Relaxed crystal structures

CaP2O6 (Cc), relaxed in r2SCAN:
{"group": "Cc", "cell": {"a": 9.571, "b": 9.497, "c": 10.398, "beta": 93.37}, "sites": [["Ca", "4a", 0, 0.008, 0], ["Ca", "4a", 0.1739, 0.3197, 0.4835], ["P", "4a", 0.1836, 0.3122, 0.9131], ["P", "4a", 0.3776, 0.0138, 0.5965], ["P", "4a", 0.4126, 0.2676, 0.7495], ["P", "4a", 0.4378, 0.2337, 0.2435], ["O", "4a", 0.0275, 0.1778, 0.3404], ["O", "4a", 0.0656, 0.3578, 0.8064], ["O", "4a", 0.1259, 0.215, 0.0074], ["O", "4a", 0.2446, 0.0808, 0.5447], ["O", "4a", 0.26, 0.4433, 0.9535], ["O", "4a", 0.2839, 0.2179, 0.8285], ["O", "4a", 0.3368, 0.1081, 0.1954], ["O", "4a", 0.3612, 0.3631, 0.6422], ["O", "4a", 0.3682, 0.3155, 0.3442], ["O", "4a", 0.4607, 0.1214, 0.6945], ["O", "4a", 0.4809, 0.0404, 0.0087], ["O", "4a", 0.4937, 0.311, 0.1324]]}

CaTa2O6 (Amm2), relaxed in r2SCAN:
{"group": "Amm2", "cell": {"a": 7.893, "b": 5.53, "c": 5.531}, "sites": [["Ca", "2a", 0, 0, 0.05], ["Ta", "4c", 0.2574, 0, 0.5453], ["O", "2a", 0, 0, 0.5404], ["O", "2b", 0.5, 0, 0.5423], ["O", "8f", 0.2265, 0.2495, 0.2922]]}

CaTaSbO6 (Pna21), relaxed in r2SCAN:
{"group": "Pna2_1", "cell": {"a": 11.07, "b": 5.39, "c": 7.486}, "sites": [["Ca", "4a", 0.0401, 0.5426, 0.25], ["Ta", "4a", 0.1437, 0.0479, 0.9976], ["Sb", "4a", 0.1378, 0.0423, 0.5038], ["O", "4a", 0.9764, 0.2353, 0.04], ["O", "4a", 0.9803, 0.2231, 0.4609], ["O", "4a", 0.21, 0.3725, 0.0598], ["O", "4a", 0.2167, 0.3603, 0.4388], ["O", "4a", 0.1454, 0.9411, 0.2503], ["O", "4a", 0.8761, 0.8391, 0.25]]}

CaTiTeO6 (Pna21), relaxed in r2SCAN:
{"group": "Pna2_1", "cell": {"a": 10.785, "b": 5.353, "c": 7.357}, "sites": [["Ca", "4a", 0.0415, 0.5428, 0.25], ["Ti", "4a", 0.1451, 0.0466, 0.9989], ["Te", "4a", 0.1381, 0.0423, 0.505], ["O", "4a", 0.972, 0.2344, 0.0408], ["O", "4a", 0.9829, 0.2214, 0.4633], ["O", "4a", 0.2105, 0.3741, 0.0573], ["O", "4a", 0.2183, 0.3536, 0.4421], ["O", "4a", 0.146, 0.9468, 0.254], ["O", "4a", 0.874, 0.8437, 0.2496]]}

CaTiTeO6 (P21), relaxed in r2SCAN:
{"group": "P2_1", "cell": {"a": 5.28, "b": 5.329, "c": 7.785, "beta": 90.32}, "sites": [["Ca", "2a", 0.7419, 0.036, 0.0015], ["Ti", "2a", 0.7546, 0.504, 0.283], ["Te", "2a", 0.7505, 0.5024, 0.745], ["O", "2a", 0.8189, 0.4866, 0.9889], ["O", "2a", 0.6765, 0.5137, 0.5071], ["O", "2a", 0.4656, 0.2795, 0.204], ["O", "2a", 0.4699, 0.2803, 0.7942], ["O", "2a", 0.0451, 0.7052, 0.2749], ["O", "2a", 0.0464, 0.7034, 0.7271]]}

CaHfTeO6 (Pna21), relaxed in r2SCAN:
{"group": "Pna2_1", "cell": {"a": 11.145, "b": 5.423, "c": 7.534}, "sites": [["Ca", "4a", 0.0417, 0.5434, 0.25], ["Hf", "4a", 0.1478, 0.0503, 0.9969], ["Te", "4a", 0.1341, 0.0479, 0.5023], ["O", "4a", 0.9719, 0.2309, 0.0415], ["O", "4a", 0.9838, 0.2259, 0.4597], ["O", "4a", 0.2169, 0.3908, 0.0569], ["O", "4a", 0.2091, 0.3508, 0.4339], ["O", "4a", 0.1439, 0.9383, 0.2607], ["O", "4a", 0.8784, 0.8356, 0.2399]]}

CaTaAsO6 (Pna21), relaxed in r2SCAN:
{"group": "Pna2_1", "cell": {"a": 10.606, "b": 5.327, "c": 7.264}, "sites": [["Ca", "4a", 0.0406, 0.5436, 0.25], ["Ta", "4a", 0.1468, 0.0485, 0.9978], ["As", "4a", 0.1354, 0.0423, 0.5027], ["O", "4a", 0.9699, 0.2253, 0.0385], ["O", "4a", 0.9864, 0.2202, 0.463], ["O", "4a", 0.2173, 0.3796, 0.0511], ["O", "4a", 0.2162, 0.337, 0.4438], ["O", "4a", 0.1457, 0.9538, 0.2603], ["O", "4a", 0.8722, 0.8531, 0.2391]]}

CaGeWO6 (Pna21), relaxed in r2SCAN:
{"group": "Pna2_1", "cell": {"a": 10.619, "b": 5.293, "c": 7.253}, "sites": [["Ca", "4a", 0.0397, 0.5427, 0.25], ["Ge", "4a", 0.1354, 0.0373, 0.9958], ["W", "4a", 0.1451, 0.0473, 0.5017], ["O", "4a", 0.9812, 0.219, 0.0372], ["O", "4a", 0.9752, 0.2302, 0.4622], ["O", "4a", 0.2196, 0.3476, 0.0547], ["O", "4a", 0.2139, 0.3654, 0.4458], ["O", "4a", 0.1466, 0.9545, 0.2488], ["O", "4a", 0.8711, 0.853, 0.252]]}

CaTiTeO6 (P21/c), relaxed in r2SCAN:
{"group": "P2_1/n", "cell": {"a": 5.697, "b": 5.185, "c": 14.788, "beta": 88.25}, "sites": [["Ca", "4e", 0.2077, 0.7567, 0.0004], ["Ti", "4e", 0.3132, 0.3148, 0.1614], ["Te", "4e", 0.6523, 0.7979, 0.1702], ["O", "4e", 0.111, 0.3976, 0.0859], ["O", "4e", 0.8953, 0.9078, 0.096], ["O", "4e", 0.4316, 0.0063, 0.1036], ["O", "4e", 0.5771, 0.5066, 0.099], ["O", "4e", 0.1237, 0.1588, 0.2614], ["O", "4e", 0.8611, 0.6168, 0.2524]]}
